Relaxed structures: C2/m BiSe2(100) on P21/c As2Se3(010)

1 cell of BiSe2(100) on 1 of As2Se3(010), with [010] along [100]; the film is strained by +3.5% and −0.2% in the plane and −1.1% along its normal. The learned potential PET-MAD placed the film on the substrate, for up to three pairs of terminations. DFT then relaxed up to 6 Å on each side of the interface, with the rest of the substrate held and the rest of the film rigid, and the same atoms of each slab alone.

The interface (20 As, 16 Bi and 62 Se atoms), relaxed in r2SCAN+rVV10:
98
Lattice="4.3063 0 0 -0.1093 12.1222 0 0 0 64" pbc="T T F"
Se 2.314 10.37 6.731
Se 2.379 4.961 6.887
As 3.853 12.05 7.58
As 3.94 3.297 7.723
Se 0.331 7.639 7.78
Se 2.532 1.573 8.72
As 1.745 9.346 8.814
As 1.745 6.024 8.933
Se 0.171 11.004 9.638
Se 0.216 4.325 9.815
Se 4.123 7.921 11.715
Se 4.177 1.185 12
As 2.615 6.195 12.563
As 2.608 2.859 12.781
Se 1.805 10.65 12.827
Se 4.013 4.589 13.788
As 0.4 8.92 13.834
As 0.517 0.134 14.053
Se 1.97 7.246 14.615
Se 2.025 1.86 14.9
Se 2.172 10.262 16.706
Se 2.227 4.877 16.991
As 3.68 11.988 17.554
As 3.797 3.203 17.772
Se 0.184 7.533 17.818
Se 2.391 1.472 18.779
As 1.589 9.264 18.825
As 1.582 5.927 19.043
Se 0.02 10.938 19.606
Se 0.074 4.201 19.891
Se 4.123 7.921 21.697
Se 4.177 1.185 21.982
As 2.615 6.195 22.545
As 2.608 2.859 22.763
Se 1.805 10.65 22.809
Se 4.013 4.589 23.77
As 0.4 8.92 23.816
As 0.517 0.134 24.034
Se 1.97 7.246 24.597
Se 2.025 1.86 24.882
Se 2.066 10.428 26.778
Se 2.091 4.814 26.906
As 3.642 12.002 27.721
As 3.692 3.253 27.815
Se 0.134 7.634 27.758
Se 2.284 1.531 28.854
As 1.556 6.042 28.927
As 1.512 9.308 28.91
Se -0.084 10.92 29.791
Se 4.205 4.438 29.886
Se 1.024 7.662 31.464
Bi 1.888 2.761 31.877
Se 4.093 1.167 32.613
Bi 3.065 8.064 33.294
Se 1.253 10.195 33.462
Se 0.61 3.95 34.019
Se 1.549 5.937 34.981
Se 1.518 11.219 35.597
Bi 3.816 1.097 35.942
Se 3.617 8.367 36.567
Bi 3.687 5.696 37.124
Se 1.579 2.748 37.22
Se 3.629 11.947 38.353
Bi 1.53 9.006 38.455
Se 1.534 6.357 39.029
Bi 1.588 1.464 39.612
Se 3.728 3.463 39.952
Se 3.667 8.824 40.568
Se 3.648 10.955 41.591
Se 3.699 4.197 42.196
Bi 1.536 6.191 42.538
Se 1.586 1.307 43.13
Bi 1.488 10.779 43.705
Se 3.687 7.83 43.8
Se 1.539 4.907 44.934
Bi 3.747 1.966 45.035
Se 3.642 11.439 45.61
Bi 3.695 6.547 46.192
Se 1.529 8.545 46.533
Se 1.577 1.784 47.148
Se 1.559 3.916 48.172
Se 1.5 9.279 48.776
Bi 3.643 11.274 49.119
Se 3.693 6.389 49.71
Bi 3.705 3.739 50.285
Se 1.597 0.791 50.381
Se 3.647 9.99 51.514
Bi 1.548 7.049 51.616
Se 1.592 4.375 52.155
Bi 1.474 11.709 52.849
Se 3.741 1.548 53.207
Se 3.674 6.722 53.702
Se 4.218 8.854 54.722
Se 3.776 2.671 55.316
Bi 1.673 4.73 55.512
Se 1.222 11.338 56.162
Bi 2.001 8.957 56.544
Se 3.8 5.286 57.264

The strained slab of C2/m BiSe2(100) alone (16 Bi and 32 Se atoms), relaxed in r2SCAN+rVV10:
48
Lattice="4.3063 0 0 -0.1093 12.1222 0 0 0 40.32" pbc="T T F"
Bi 0.963 4.64 7.112
Se 2.88 2.768 7.6
Se 2.067 7.117 7.594
Se 4.071 3.991 9.388
Se 1.828 10.083 9.515
Bi 0.231 7.798 9.576
Se 1.381 5.73 11.067
Se 1.426 11.168 11.574
Bi 3.675 1.072 11.936
Se 3.624 8.404 12.572
Bi 3.636 5.723 13.092
Se 1.529 2.775 13.188
Se 3.579 11.974 14.321
Bi 1.48 9.033 14.423
Se 1.484 6.384 14.997
Bi 1.537 1.491 15.58
Se 3.678 3.49 15.92
Se 3.616 8.851 16.536
Se 3.598 10.982 17.559
Se 3.649 4.224 18.164
Bi 1.486 6.218 18.507
Se 1.535 1.334 19.098
Bi 1.437 10.806 19.673
Se 3.636 7.857 19.768
Se 1.489 4.934 20.902
Bi 3.696 1.993 21.003
Se 3.591 11.466 21.578
Bi 3.644 6.574 22.16
Se 1.479 8.572 22.501
Se 1.527 1.811 23.116
Se 1.508 3.943 24.14
Se 1.45 9.306 24.745
Bi 3.593 11.301 25.087
Se 3.643 6.416 25.678
Se 1.547 0.818 26.349
Bi 3.654 3.766 26.253
Se 3.596 10.017 27.482
Bi 1.497 7.076 27.584
Se 1.541 4.402 28.123
Bi 1.424 11.736 28.817
Se 3.69 1.575 29.175
Se 3.623 6.749 29.67
Se 4.168 8.881 30.69
Se 3.725 2.698 31.284
Bi 1.623 4.757 31.48
Se 1.172 11.365 32.13
Bi 1.95 8.984 32.512
Se 3.75 5.313 33.232
